Relaxed structures from a DFT study of the aqueous equilibrium [GeF4(H2O)2] + F⁻ ⇌ [GeF5(H2O)]⁻ + H2O

They can include metastable forms and fragments. Learned potentials proposed many of the starting structures.

A dissolved species (4 F, 1 Ge, 4 H and 2 O atoms, singlet), relaxed in B3LYP-D4 in a continuum of water:
11
pbc="F F F"
Ge -0.328 -0.588 -0.481
F -1.178 0.792 -1.239
F 0.196 -1.304 -2.029
F -1.795 -1.591 -0.326
F 0.688 -1.665 0.524
O -0.813 0.297 1.277
O 1.309 0.609 -0.544
H -0.15 0.219 1.989
H -1.06 1.239 1.219
H 1.991 0.422 0.128
H 1.14 1.57 -0.519

A dissolved species (4 F, 1 Ge, 4 H and 2 O atoms, singlet), relaxed in B3LYP-D4 in a continuum of water:
11
pbc="F F F"
Ge -0.344 -0.116 0.746
F -1.263 0.968 1.824
F -0.421 -1.53 1.831
F -1.768 -0.603 -0.221
F 1.261 0.425 1.325
O -0.188 1.42 -0.571
O 0.711 -1.244 -0.569
H -0.615 1.283 -1.437
H 1.621 -0.942 -0.748
H 0.285 -1.394 -1.433
H 0.719 1.733 -0.747

A dissolved species with 12 outer waters (4 F, 1 Ge, 28 H and 14 O atoms, singlet), relaxed in B3LYP-D4 in a continuum of water:
47
pbc="F F F"
Ge 1.053 -1.076 0.997
F 0.909 -0.013 2.489
F 1.286 -2.56 2.03
F -0.722 -1.341 1.023
F 2.822 -0.773 0.903
O 0.733 0.485 -0.095
O 1.172 -2.184 -0.592
H -0.163 0.512 -0.591
H 1.913 -1.903 -1.229
H 0.301 -2.196 -1.135
H 1.465 0.778 -0.723
O -1.79 1.143 2.308
H -2.326 0.58 1.706
H -0.963 0.646 2.44
O 1.738 2.656 2.148
H 0.913 2.981 1.714
H 1.54 1.716 2.327
O -0.734 3.341 1.044
H -0.782 3.191 0.087
H -1.185 2.556 1.445
O -1.884 3.123 -2.255
H -2.399 3.67 -1.641
H -1.053 3.609 -2.375
O -1.028 -4.181 1.836
H -0.221 -3.632 1.906
H -0.711 -5.06 1.577
O -1.505 0.559 -1.354
H -1.671 1.474 -1.686
H -2.234 0.345 -0.722
O -2.771 -3.029 0.024
H -3.469 -3.68 -0.143
H -2.16 -3.448 0.682
O 3.071 -1.384 -2.189
H 3.034 -0.404 -2.075
H 2.868 -1.542 -3.124
O 3.782 2.731 0.346
H 4.549 2.317 0.77
H 3.058 2.7 1.027
O -1.03 -2.156 -1.941
H -1.698 -2.52 -1.31
H -1.223 -1.194 -1.962
O 2.701 1.287 -1.621
H 2.453 1.891 -2.337
H 3.191 1.838 -0.945
O -3.342 -0.34 0.471
H -4.296 -0.204 0.372
H -3.192 -1.311 0.377

A dissolved species (5 F, 1 Ge, 2 H and 1 O atoms, charge -1, singlet), relaxed in B3LYP-D4 in a continuum of water:
9
pbc="F F F"
Ge -0.295 -0.503 0.27
F 0.453 0.266 1.733
F -0.967 -1.134 -1.289
F -0.992 -1.859 1.227
F 1.271 -1.342 -0.081
F -1.734 0.579 0.447
O 0.502 1.046 -0.853
H 0.289 1.938 -0.524
H 1.472 1.008 -0.93

A dissolved species (5 F and 1 Ge atoms, charge -1, singlet), relaxed in B3LYP-D4 in a continuum of water:
6
pbc="F F F"
Ge 0 0 0
F -0.331 -1.535 0.812
F -1.301 0.791 0.962
F 1.304 -0.79 -0.959
F 1.182 1.128 0.678
F -0.854 0.406 -1.494

A dissolved species (5 F, 1 Ge, 2 H and 1 O atoms, charge -1, singlet), relaxed in B3LYP-D4 in a continuum of water:
9
pbc="F F F"
Ge -0.238 -0.436 0.405
F 0.771 0.169 1.78
F -1.155 -0.866 -1.099
F -0.894 -1.822 1.346
F 1.195 -1.36 -0.214
F -1.567 0.698 0.876
O 0.526 1.176 -0.654
H 1.4 0.983 -1.04
H -0.037 1.457 -1.399

A dissolved species with 12 outer waters (5 F, 1 Ge, 26 H and 13 O atoms, charge -1, singlet), relaxed in B3LYP-D4 in a continuum of water:
45
pbc="F F F"
Ge -0.347 -1.669 1.887
F -0.252 -0.147 2.888
F -0.418 -3.134 0.799
F -0.799 -2.659 3.328
F 1.431 -1.975 2.191
F -2.104 -1.303 1.542
O 0.093 -0.64 0.303
H 0.217 0.374 0.317
H 0.826 -0.976 -0.31
O 0.624 0.937 -2.622
H 0.624 1.445 -1.775
H 0.789 1.58 -3.327
O 0.549 -3.62 -1.766
H -0.221 -3.409 -2.347
H 0.199 -3.527 -0.858
O -1.697 -0.411 -1.963
H -1.334 -0.656 -1.089
H -0.95 0.093 -2.365
O -3.562 1.479 -1.209
H -3.263 2.333 -1.556
H -2.899 0.823 -1.54
O -1.647 -2.842 -3.267
H -1.715 -1.944 -2.858
H -1.44 -2.678 -4.199
O 0.556 1.863 -0.039
H 1.446 1.999 0.37
H -0.062 2.444 0.477
O -1.047 3.224 1.673
H -1.758 2.537 1.711
H -0.401 2.975 2.371
O 2.94 1.918 1.279
H 3.21 0.974 1.116
H 3.707 2.465 1.052
O 3.447 -0.706 0.812
H 3.074 -0.882 -0.077
H 2.805 -1.152 1.403
O 1.893 -1.287 -1.475
H 1.572 -0.604 -2.103
H 1.485 -2.152 -1.743
O 1.026 2.234 3.342
H 1.761 2.203 2.692
H 0.622 1.346 3.268
O -3.037 1.316 1.514
H -2.679 0.41 1.596
H -3.264 1.4 0.557
